Relaxed crystal structures

TaCu3Po4 (P-42m), relaxed in r2SCAN:
{"group": "P-42m", "cell": {"a": 5.88, "c": 6.674}, "sites": [["Ta", "1a", 0, 0, 0], ["Cu", "2e", 0.5, 0, 0], ["Cu", "1d", 0.5, 0.5, 0], ["Po", "4n", 0.2503, 0.2503, 0.2652]]}

TaCu3Po4 (P3m1), relaxed in r2SCAN:
{"group": "P3m1", "cell": {"a": 3.958, "c": 15.463}, "sites": [["Ta", "1a", 0, 0, 0], ["Po", "1b", "1/3", "2/3", 0.1241], ["Cu", "1c", "2/3", "1/3", 0.2228], ["Po", "1c", "2/3", "1/3", 0.3898], ["Cu", "1b", "1/3", "2/3", 0.48], ["Cu", "1c", "2/3", "1/3", 0.5645], ["Po", "1b", "1/3", "2/3", 0.6512], ["Po", "1c", "2/3", "1/3", 0.8848]]}

CuPo (P-3m1), relaxed in r2SCAN:
{"group": "P-3m1", "cell": {"a": 3.928, "c": 7.897}, "sites": [["Cu", "2d", "1/3", "2/3", 0.9221], ["Po", "2d", "1/3", "2/3", 0.2608]]}
